Relaxed crystal structures

MoC (P-6m2), relaxed in r2SCAN:
{"group": "P-6m2", "cell": {"a": 2.911, "c": 2.817}, "sites": [["Mo", "1a", 0, 0, 0], ["C", "1d", "1/3", "2/3", 0.5]]}

TcC (P-6m2), relaxed in r2SCAN:
{"group": "P-6m2", "cell": {"a": 2.852, "c": 2.775}, "sites": [["Tc", "1a", 0, 0, 0], ["C", "1d", "1/3", "2/3", 0.5]]}

MoC (I41md), relaxed in r2SCAN:
{"group": "I4_1md", "cell": {"a": 2.865, "c": 10.081}, "sites": [["Mo", "4a", 0, 0, 0], ["C", "4a", 0, 0, 0.4177]]}

MoC (I41md), relaxed in LDA:
{"group": "I4_1md", "cell": {"a": 2.835, "c": 9.961}, "sites": [["Mo", "4a", 0, 0, 0], ["C", "4a", 0, 0, 0.4176]]}

MoC (P-6m2), relaxed in LDA:
{"group": "P-6m2", "cell": {"a": 2.877, "c": 2.791}, "sites": [["Mo", "1a", 0, 0, 0], ["C", "1d", "1/3", "2/3", 0.5]]}

MoC (P42mc), relaxed in r2SCAN:
{"group": "P4_2mc", "cell": {"a": 2.867, "c": 10.061}, "sites": [["Mo", "2a", 0, 0, 0], ["Mo", "2c", 0, 0.5, 0.7489], ["C", "2b", 0.5, 0.5, 0.4172], ["C", "2c", 0, 0.5, 0.1669]]}

Mo2C (Pbcn), relaxed in r2SCAN:
{"group": "Pbcn", "cell": {"a": 4.721, "b": 6.053, "c": 5.211}, "sites": [["Mo", "8d", 0.2456, 0.1223, 0.0797], ["C", "4c", 0, 0.3778, 0.25]]}

MoC (P213), relaxed in r2SCAN:
{"group": "P2_13", "cell": {"a": 4.364}, "sites": [["Mo", "4a", 0.139, 0.139, 0.139], ["C", "4a", 0.8462, 0.8462, 0.8462]]}
